Relaxed surfaces of SmNbO4 (C2/c)

Miller indices refer to the conventional cell with roughly a = 7.2 Å, b = 11.2 Å, c = 5.2 Å, beta = 131.4°. A slab's termination, or an adsorbate's site, needn't be the most stable one. Unless it was free, the lattice is the bulk crystal's, which may come from another functional.

A (010) slab with NH3 added as an adsorbate (H3NNb8O32Sm8), relaxed in r2SCAN with the first 24 atoms held:
52
Lattice="4.7859 5.3828 0 -5.5152 5.3828 0 0 0 25.7301" pbc="T T F"
O -0.28 1.071 6.505
O -2.66 4.312 6.505
O 2.491 4.312 6.505
O -0.645 6.454 6.505
Sm 1.105 2.691 7.441
Sm 0.741 8.074 7.441
Nb -1.652 5.383 7.579
Nb 3.498 5.383 7.579
O -0.428 4.105 8.396
O -2.876 6.66 8.396
O 2.274 6.66 8.396
O -0.793 9.488 8.396
O 0.132 1.331 9.215
O -3.072 4.052 9.215
O 2.078 4.052 9.215
O -0.232 6.714 9.215
Nb -4.228 5.383 9.987
Nb 0.923 5.383 9.987
Sm -1.47 2.691 10.261
Sm -1.835 8.074 10.261
O -0.285 4.549 11.119
O -3.02 6.216 11.119
O 2.131 6.216 11.119
O -0.649 9.932 11.119
O -0.098 1.855 12.099
O -2.831 3.525 12.12
O 2.317 3.522 12.122
O -0.458 7.237 12.1
Sm -1.645 5.383 12.97
Sm 3.493 5.382 12.971
Nb 1.1 2.684 13.244
Nb 0.74 8.068 13.241
O -0.049 4.009 14.018
O -3.242 6.748 14.024
O 1.902 6.757 14.027
O -0.411 9.402 14.017
O -0.23 1.39 14.785
O -0.615 6.807 14.801
O -2.675 3.979 14.861
O 2.469 3.966 14.867
Nb -1.441 2.669 15.626
Nb -1.83 8.073 15.645
Sm -4.225 5.379 15.768
Sm 0.89 5.414 15.84
O -0.392 3.655 16.725
O -2.807 6.968 16.743
O 2.399 6.965 16.731
O -0.791 9.111 16.736
H -1.145 6.377 18.005
N -0.135 6.253 18.06
H 0.264 7.147 18.323
H 0.047 5.59 18.804

A (010) slab with NH3 added as an adsorbate (H3NNb8O32Sm8), relaxed in HSE06+D4 with the first 24 atoms held:
52
Lattice="4.7859 5.3828 0 -5.5152 5.3828 0 0 0 25.7301" pbc="T T F"
O -0.28 1.071 6.505
O -2.66 4.312 6.505
O 2.491 4.312 6.505
O -0.645 6.454 6.505
Sm 1.105 2.691 7.441
Sm 0.741 8.074 7.441
Nb -1.652 5.383 7.579
Nb 3.498 5.383 7.579
O -0.428 4.105 8.396
O -2.876 6.66 8.396
O 2.274 6.66 8.396
O -0.793 9.488 8.396
O 0.132 1.331 9.215
O -3.072 4.052 9.215
O 2.078 4.052 9.215
O -0.232 6.714 9.215
Nb -4.228 5.383 9.987
Nb 0.923 5.383 9.987
Sm -1.47 2.691 10.261
Sm -1.835 8.074 10.261
O -0.285 4.549 11.119
O -3.02 6.216 11.119
O 2.131 6.216 11.119
O -0.649 9.932 11.119
O -0.091 1.857 12.075
O -2.838 3.523 12.096
O 2.309 3.52 12.098
O -0.452 7.24 12.076
Sm -1.645 5.383 12.938
Sm 3.493 5.382 12.939
Nb 1.099 2.683 13.208
Nb 0.74 8.069 13.205
O -0.047 4.003 13.971
O -3.243 6.756 13.977
O 1.9 6.765 13.978
O -0.408 9.396 13.97
O -0.227 1.398 14.734
O -0.612 6.815 14.749
O -2.677 3.973 14.81
O 2.468 3.959 14.814
Nb -1.441 2.67 15.564
Nb -1.83 8.074 15.58
Sm -4.223 5.38 15.7
Sm 0.893 5.413 15.769
O -0.403 3.656 16.65
O -2.791 6.97 16.669
O 2.405 6.969 16.654
O -0.802 9.111 16.658
H -1.141 6.374 17.908
N -0.135 6.237 17.983
H 0.271 7.118 18.273
H 0.024 5.553 18.712
